Relaxed structures: Pnma PdGe(101) on Ccce AuSn4(001)

4 cells of PdGe(101) on 3 of AuSn4(001), with [010] along [1-10]; the film is strained by +1.1% and −4.8% in the plane and +2.4% along its normal. The learned potential PET-MAD placed the film on the substrate, for up to three pairs of terminations. DFT then relaxed up to 6 Å on each side of the interface, with the rest of the substrate held and the rest of the film rigid, and the same atoms of each slab alone.

The interface (12 Au, 48 Ge, 48 Pd and 48 Sn atoms), relaxed in r2SCAN+rVV10:
156
Lattice="-3.2663 5.9015 0 -16.3315 -5.9015 0 0 0 38.4" pbc="T T F"
Sn -18.333 -1.388 6.588
Sn -11.8 -1.388 6.588
Sn -5.267 -1.388 6.588
Sn -14.314 1.385 6.579
Sn -7.781 1.385 6.579
Sn -1.249 1.385 6.579
Au -16.327 0.008 7.801
Au -9.794 0.008 7.801
Au -3.262 0.008 7.801
Sn -15.309 -4.345 8.495
Sn -14.082 -1.548 8.494
Sn -7.549 -1.548 8.494
Sn -12.042 1.556 8.495
Sn -5.51 1.556 8.495
Sn -4.283 4.354 8.494
Sn -17.505 -1.573 9.755
Sn -10.972 -1.573 9.755
Sn -4.44 -1.573 9.755
Sn -15.156 1.577 9.763
Sn -8.623 1.577 9.763
Sn -2.091 1.577 9.763
Au -13.065 0.001 10.778
Au -6.533 0.001 10.778
Au 0 0.001 10.778
Sn -14.134 -4.356 11.847
Sn -15.263 -1.545 11.847
Sn -8.73 -1.545 11.847
Sn -10.867 1.545 11.847
Sn -4.335 1.545 11.847
Sn -5.464 4.356 11.847
Sn -18.529 -1.545 12.943
Sn -11.997 -1.545 12.943
Sn -5.464 -1.545 12.943
Sn -14.134 1.545 12.943
Sn -7.601 1.545 12.943
Sn -1.068 1.545 12.943
Au -3.289 0.006 13.922
Au -9.809 0.027 13.953
Au -16.198 -0.081 14.113
Sn -15.161 -4.362 14.943
Sn -7.837 -1.778 14.859
Sn -4.603 4.165 14.87
Sn -5.474 1.389 14.96
Sn -12 1.352 15.13
Sn -14.033 -1.654 15.215
Sn -17.485 -1.936 15.95
Sn -2.277 1.208 16.235
Sn -8.902 0.981 16.454
Au -6.451 -0.4 16.751
Sn -15.321 0.867 16.828
Au -3.233 5.707 16.765
Sn -7.557 3.711 17.011
Sn -11.357 0.02 17.935
Sn -10.241 -2.832 17.994
Au -13.787 -1.326 17.962
Sn -4.406 0.813 18.178
Sn -4.617 3.837 18.197
Sn -16.174 -2.776 18.551
Sn -17.702 0.246 18.668
Sn -7.591 -1.58 18.872
Ge -13.257 -3.109 19.792
Ge -7.641 4.039 19.834
Ge -15.014 -0.034 19.876
Ge -6.335 1.619 19.967
Ge -11.728 1.684 20.277
Ge -1.223 0.284 20.426
Ge -2.906 3.095 20.437
Ge -10.193 -1.171 20.506
Pd -10.916 -3.633 20.648
Pd -15.504 -4.289 20.749
Pd -17.113 -1.439 20.721
Pd -12.658 -0.671 20.749
Pd -3.625 0.644 20.756
Pd -9.675 2.929 20.846
Pd -8.156 0.17 20.859
Pd -5.315 3.861 20.868
Pd -13.303 -3.09 22.362
Pd -8.866 -2.379 22.396
Pd -14.97 -0.086 22.402
Pd -10.534 0.621 22.406
Pd -1.522 2.117 22.388
Pd -3.136 4.995 22.364
Pd -5.934 1.328 22.454
Pd -7.633 4.316 22.466
Ge -15.723 -2.503 22.596
Ge -6.771 -1.066 22.558
Ge -17.401 0.42 22.574
Ge -8.373 1.897 22.711
Ge -10.954 -3.639 23.197
Ge -12.61 -0.7 23.213
Ge -3.587 0.779 23.235
Ge -5.24 3.735 23.301
Ge -9.984 -1.048 24.229
Ge -0.998 0.437 24.218
Ge -11.627 1.908 24.253
Ge -2.621 3.39 24.253
Ge -14.176 -3.639 24.825
Ge -15.829 -0.685 24.843
Ge -6.836 0.782 24.862
Ge -8.472 3.745 24.863
Pd -16.586 -3.098 25.071
Pd -12.087 -2.348 25.072
Pd -7.629 -1.619 25.069
Pd -3.106 -0.847 25.121
Pd -18.248 -0.128 25.065
Pd -13.728 0.614 25.084
Pd -9.268 1.322 25.089
Pd -4.723 2.069 25.111
Pd -14.457 -1.81 26.725
Pd -9.943 -1.052 26.749
Pd -5.475 -0.335 26.725
Pd -0.96 0.424 26.749
Pd -16.091 1.141 26.725
Pd -11.576 1.899 26.749
Pd -7.108 2.616 26.725
Pd -2.594 3.374 26.749
Ge -10.725 -3.457 26.963
Ge -12.358 -0.506 26.963
Ge -3.376 0.97 26.963
Ge -5.009 3.92 26.963
Ge -16.556 -3.113 27.575
Ge -7.574 -1.638 27.575
Ge -18.189 -0.162 27.575
Ge -9.207 1.313 27.575
Ge -13.96 -3.46 28.593
Ge -15.593 -0.51 28.593
Ge -6.611 0.966 28.593
Ge -8.244 3.916 28.593
Ge -10.79 -1.617 29.229
Ge -1.808 -0.142 29.229
Ge -12.424 1.334 29.229
Ge -3.441 2.809 29.229
Pd -11.612 -4.052 29.343
Pd -13.245 -1.102 29.343
Pd -4.263 0.374 29.343
Pd -5.896 3.324 29.343
Pd -16.015 -4.749 29.414
Pd -17.648 -1.799 29.414
Pd -8.665 -0.323 29.414
Pd -10.299 2.628 29.414
Pd -9.463 -2.776 30.937
Pd -11.096 0.175 30.937
Pd -2.113 1.651 30.937
Pd -3.747 4.601 30.937
Pd -13.886 -3.453 31.043
Pd -15.519 -0.502 31.043
Pd -6.537 0.973 31.043
Pd -8.17 3.924 31.043
Ge -16.337 -2.929 31.393
Ge -7.355 -1.454 31.393
Ge -17.97 0.022 31.393
Ge -8.988 1.497 31.393
Ge -11.467 -4.048 31.846
Ge -13.1 -1.097 31.846
Ge -4.118 0.378 31.846
Ge -5.751 3.329 31.846

The strained slab of Pnma PdGe(101) alone (48 Ge and 48 Pd atoms), relaxed in r2SCAN+rVV10:
96
Lattice="-3.2663 5.9015 0 -16.3315 -5.9015 0 0 0 25.6" pbc="T T F"
Ge -13.421 -2.988 6.882
Ge -4.499 -1.555 6.882
Ge -15.133 -0.098 6.888
Ge -6.094 1.425 6.888
Ge -10.236 -1.238 7.329
Ge -1.182 0.289 7.267
Ge -11.803 1.756 7.275
Ge -2.89 3.182 7.341
Pd -15.425 -4.314 7.731
Pd -10.998 -3.719 7.662
Pd -12.691 -0.627 7.659
Pd -8.103 0.077 7.739
Pd -3.652 0.725 7.665
Pd -9.731 3.039 7.743
Pd -5.336 3.786 7.658
Pd -17.107 -1.422 7.751
Pd -8.882 -2.355 9.265
Pd -10.512 0.595 9.266
Pd -1.512 2.038 9.268
Pd -3.182 5.056 9.263
Pd -13.289 -3.068 9.389
Pd -14.939 -0.132 9.414
Pd -5.939 1.359 9.394
Pd -7.59 4.295 9.408
Ge -15.748 -2.551 9.472
Ge -6.77 -1.068 9.466
Ge -17.384 0.403 9.455
Ge -8.397 1.871 9.461
Ge -10.934 -3.648 10.122
Ge -12.567 -0.697 10.122
Ge -3.583 0.774 10.126
Ge -5.219 3.735 10.12
Ge -9.981 -1.047 11.125
Ge -0.995 0.43 11.142
Ge -11.612 1.905 11.126
Ge -2.632 3.38 11.107
Ge -14.195 -3.662 11.757
Ge -15.818 -0.702 11.763
Ge -6.841 0.769 11.759
Ge -8.473 3.719 11.76
Pd -16.613 -3.094 11.974
Pd -12.083 -2.357 12.01
Pd -7.623 -1.636 11.974
Pd -3.098 -0.877 12.011
Pd -18.234 -0.171 11.974
Pd -13.711 0.604 12.009
Pd -9.259 1.322 11.973
Pd -4.732 2.076 12.007
Pd -14.463 -1.83 13.621
Pd -9.948 -1.071 13.646
Pd -5.481 -0.354 13.621
Pd -0.966 0.404 13.646
Pd -16.096 1.121 13.621
Pd -11.581 1.879 13.646
Pd -7.114 2.596 13.621
Pd -2.599 3.355 13.646
Ge -10.73 -3.476 13.86
Ge -12.363 -0.526 13.86
Ge -3.381 0.95 13.86
Ge -5.014 3.901 13.86
Ge -16.562 -3.133 14.471
Ge -7.579 -1.657 14.471
Ge -18.195 -0.182 14.471
Ge -9.213 1.293 14.471
Ge -13.965 -3.48 15.489
Ge -15.598 -0.529 15.489
Ge -6.616 0.946 15.489
Ge -8.249 3.897 15.489
Ge -10.796 -1.637 16.126
Ge -1.814 -0.161 16.126
Ge -12.429 1.314 16.126
Ge -3.447 2.789 16.126
Pd -11.617 -4.072 16.24
Pd -13.25 -1.121 16.24
Pd -4.268 0.354 16.24
Pd -5.901 3.305 16.24
Pd -16.02 -4.769 16.31
Pd -17.653 -1.818 16.31
Pd -8.671 -0.343 16.31
Pd -10.304 2.608 16.31
Pd -9.468 -2.795 17.834
Pd -11.101 0.155 17.834
Pd -2.119 1.631 17.834
Pd -3.752 4.582 17.834
Pd -13.891 -3.472 17.939
Pd -15.524 -0.522 17.939
Pd -6.542 0.954 17.939
Pd -8.175 3.904 17.939
Ge -16.343 -2.949 18.289
Ge -7.361 -1.473 18.289
Ge -17.976 0.002 18.289
Ge -8.994 1.477 18.289
Ge -11.472 -4.068 18.743
Ge -13.106 -1.117 18.743
Ge -4.123 0.358 18.743
Ge -5.756 3.309 18.743

The interface (12 Au, 48 Ge, 48 Pd and 48 Sn atoms), relaxed in r2SCAN+rVV10:
156
Lattice="-3.2663 5.9015 0 -16.3315 -5.9015 0 0 0 38.4" pbc="T T F"
Sn -18.333 -1.388 6.771
Sn -11.8 -1.388 6.771
Sn -5.267 -1.388 6.771
Sn -14.314 1.385 6.762
Sn -7.781 1.385 6.762
Sn -1.249 1.385 6.762
Au -16.327 0.008 7.983
Au -9.794 0.008 7.983
Au -3.262 0.008 7.983
Sn -15.309 -4.345 8.678
Sn -14.082 -1.548 8.677
Sn -7.549 -1.548 8.677
Sn -12.042 1.556 8.678
Sn -5.51 1.556 8.678
Sn -4.283 4.354 8.677
Sn -17.505 -1.573 9.938
Sn -10.972 -1.573 9.938
Sn -4.44 -1.573 9.938
Sn -15.156 1.577 9.946
Sn -8.623 1.577 9.946
Sn -2.091 1.577 9.946
Au -13.065 0.001 10.961
Au -6.533 0.001 10.961
Au 0 0.001 10.961
Sn -14.134 -4.356 12.029
Sn -15.263 -1.545 12.029
Sn -8.73 -1.545 12.029
Sn -10.867 1.545 12.029
Sn -4.335 1.545 12.029
Sn -5.464 4.356 12.029
Sn -18.529 -1.545 13.126
Sn -11.997 -1.545 13.126
Sn -5.464 -1.545 13.126
Sn -14.134 1.545 13.126
Sn -7.601 1.545 13.126
Sn -1.068 1.545 13.126
Au -16.381 -0.02 14.189
Au -9.723 0.025 14.264
Au -3.277 -0.005 14.267
Sn -14.287 -1.706 14.956
Sn -11.847 1.679 15.109
Sn -15.263 -4.399 15.154
Sn -7.566 -1.478 15.233
Sn -5.463 1.518 15.37
Sn -4.349 4.302 15.375
Sn -10.859 -1.707 16.245
Sn -15.218 1.428 16.342
Sn -17.562 -1.531 16.526
Sn -4.435 -1.529 16.486
Sn -1.907 1.275 16.558
Sn -8.849 1.528 16.672
Au -13.033 -0.131 16.858
Au -6.64 -0.049 17.487
Sn -15.028 -1.563 18.038
Sn -14.317 -4.416 18.069
Au -3.322 5.536 18.088
Sn -8.857 -1.541 18.433
Sn -11.182 0.988 18.458
Sn -4.103 1.357 18.668
Sn -5.66 4.199 18.708
Pd -6.096 0.201 20.325
Pd -1.659 0.795 20.28
Pd -3.323 3.676 20.314
Ge -17.597 -0.88 20.387
Pd -12.205 2.488 20.424
Pd -7.645 2.973 20.422
Ge -6.754 -2.258 20.525
Pd -10.516 -0.71 20.455
Pd -13.414 -4.431 20.565
Ge -15.915 -3.7 20.553
Pd -15.132 -1.209 20.601
Ge -8.512 0.678 20.558
Ge -12.714 -1.979 20.877
Ge -3.76 -0.521 21.034
Ge -14.27 1.111 20.961
Ge -5.367 2.458 21.266
Ge -11.788 0.644 22.147
Ge -2.74 2.09 22.141
Ge -4.408 5.074 22.148
Ge -10.176 -2.316 22.276
Ge -6.997 -0.483 22.714
Ge -14.352 -4.923 22.806
Ge -15.979 -1.961 22.834
Ge -8.603 2.497 22.805
Pd -16.763 -4.393 23.034
Pd -18.417 -1.43 23.006
Pd -13.823 -0.646 23.03
Pd -9.41 0.11 23.035
Pd -4.83 0.726 23.034
Pd -11.017 3.007 23.025
Pd -12.25 -3.567 23.053
Pd -6.545 3.853 23.081
Pd -7.247 1.33 24.65
Pd -14.624 -3.082 24.671
Pd -10.092 -2.321 24.732
Pd -5.657 -1.581 24.664
Pd -16.259 -0.136 24.664
Pd -11.738 0.642 24.688
Pd -2.761 2.108 24.681
Pd -4.377 5.035 24.695
Ge -12.527 -1.774 24.902
Ge -14.166 1.161 24.885
Ge -5.174 2.63 24.884
Ge -3.526 -0.299 24.959
Ge -16.733 -4.376 25.521
Ge -18.366 -1.425 25.521
Ge -9.384 0.05 25.521
Ge -11.017 3.001 25.521
Ge -14.134 -4.737 26.526
Ge -15.767 -1.786 26.526
Ge -6.785 -0.311 26.526
Ge -8.418 2.64 26.526
Ge -10.974 -2.901 27.15
Ge -12.607 0.05 27.15
Ge -3.625 1.525 27.15
Ge -5.258 4.476 27.15
Pd -13.403 -2.368 27.326
Pd -4.421 -0.892 27.326
Pd -15.036 0.583 27.326
Pd -6.054 2.058 27.326
Pd -17.858 -3.08 27.37
Pd -8.876 -1.605 27.37
Pd -19.491 -0.129 27.37
Pd -10.509 1.346 27.37
Pd -14.105 -4.761 28.987
Pd -15.738 -1.81 28.987
Pd -11.27 -1.081 28.978
Pd -6.756 -0.334 28.987
Pd -2.288 0.394 28.978
Pd -12.903 1.869 28.978
Pd -8.389 2.616 28.987
Pd -3.921 3.345 28.978
Ge -16.488 -4.186 29.296
Ge -7.506 -2.71 29.296
Ge -18.121 -1.235 29.296
Ge -9.139 0.24 29.296
Ge -13.318 -2.349 29.84
Ge -4.336 -0.873 29.84
Ge -14.951 0.602 29.84
Ge -5.969 2.077 29.84
Ge -10.785 -2.723 31.051
Ge -12.418 0.228 31.051
Ge -3.436 1.703 31.051
Ge -5.069 4.654 31.051
Pd -12.869 -4.026 31.516
Pd -14.502 -1.075 31.516
Pd -10 -0.345 31.507
Pd -5.52 0.4 31.516
Pd -1.018 1.131 31.507
Pd -11.633 2.606 31.507
Pd -7.153 3.351 31.516
Pd -2.651 4.081 31.507
Ge -14.918 -5.349 31.652
Ge -16.551 -2.398 31.652
Ge -7.569 -0.923 31.652
Ge -9.202 2.028 31.652

The strained slab of Pnma PdGe(101) alone (48 Ge and 48 Pd atoms), relaxed in r2SCAN+rVV10:
96
Lattice="-3.2663 5.9015 0 -16.3315 -5.9015 0 0 0 25.6" pbc="T T F"
Ge -15.902 -3.802 7.279
Ge -6.917 -2.323 7.275
Ge -17.537 -0.851 7.281
Ge -8.552 0.626 7.273
Pd -13.492 -4.385 7.352
Pd -15.128 -1.43 7.352
Pd -10.618 -0.675 7.352
Pd -6.135 0.049 7.353
Pd -1.636 0.801 7.351
Pd -12.248 2.276 7.352
Pd -7.769 2.999 7.354
Pd -3.269 3.75 7.353
Ge -12.705 -1.989 7.849
Ge -3.721 -0.513 7.844
Ge -14.336 0.964 7.845
Ge -5.353 2.437 7.845
Ge -10.153 -2.344 9.036
Ge -11.787 0.606 9.037
Ge -2.804 2.082 9.038
Ge -4.438 5.034 9.037
Ge -14.337 -4.919 9.606
Ge -15.971 -1.969 9.606
Ge -6.989 -0.493 9.603
Ge -8.621 2.457 9.603
Pd -16.725 -4.35 9.912
Pd -12.218 -3.625 9.902
Pd -18.358 -1.397 9.911
Pd -13.854 -0.671 9.901
Pd -9.376 0.077 9.911
Pd -4.87 0.802 9.903
Pd -11.008 3.029 9.911
Pd -6.503 3.753 9.902
Pd -14.61 -3.086 11.52
Pd -5.628 -1.612 11.52
Pd -16.243 -0.136 11.52
Pd -7.261 1.339 11.519
Pd -10.081 -2.328 11.559
Pd -11.714 0.623 11.559
Pd -2.732 2.098 11.56
Pd -4.365 5.049 11.56
Ge -12.506 -1.795 11.743
Ge -3.524 -0.321 11.745
Ge -14.139 1.155 11.746
Ge -5.157 2.63 11.744
Ge -16.713 -4.381 12.371
Ge -18.346 -1.431 12.371
Ge -9.364 0.045 12.371
Ge -10.997 2.995 12.371
Ge -14.114 -4.742 13.377
Ge -15.747 -1.792 13.377
Ge -6.765 -0.316 13.377
Ge -8.398 2.635 13.377
Ge -10.954 -2.906 14
Ge -12.588 0.045 14
Ge -3.605 1.52 14
Ge -5.238 4.471 14
Pd -17.839 -3.086 14.22
Pd -13.383 -2.373 14.176
Pd -8.856 -1.61 14.22
Pd -4.401 -0.898 14.176
Pd -19.472 -0.135 14.22
Pd -15.017 0.577 14.176
Pd -10.49 1.34 14.22
Pd -6.034 2.053 14.176
Pd -14.085 -4.766 15.837
Pd -15.718 -1.815 15.837
Pd -11.251 -1.087 15.829
Pd -6.736 -0.34 15.837
Pd -2.268 0.388 15.829
Pd -12.884 1.864 15.829
Pd -8.369 2.611 15.837
Pd -3.901 3.339 15.829
Ge -16.468 -4.191 16.146
Ge -18.102 -1.241 16.146
Ge -9.119 0.235 16.146
Ge -10.752 3.186 16.146
Ge -13.299 -2.354 16.69
Ge -4.316 -0.879 16.69
Ge -14.932 0.596 16.69
Ge -5.949 2.072 16.69
Ge -10.766 -2.728 17.901
Ge -12.399 0.223 17.901
Ge -3.416 1.698 17.901
Ge -5.05 4.649 17.901
Pd -12.849 -4.031 18.366
Pd -14.482 -1.081 18.366
Pd -9.981 -0.35 18.357
Pd -5.5 0.395 18.366
Pd -0.998 1.125 18.357
Pd -11.614 2.6 18.357
Pd -7.133 3.346 18.366
Pd -2.631 4.076 18.357
Ge -14.899 -5.354 18.502
Ge -16.532 -2.403 18.502
Ge -7.549 -0.928 18.502
Ge -9.182 2.023 18.502
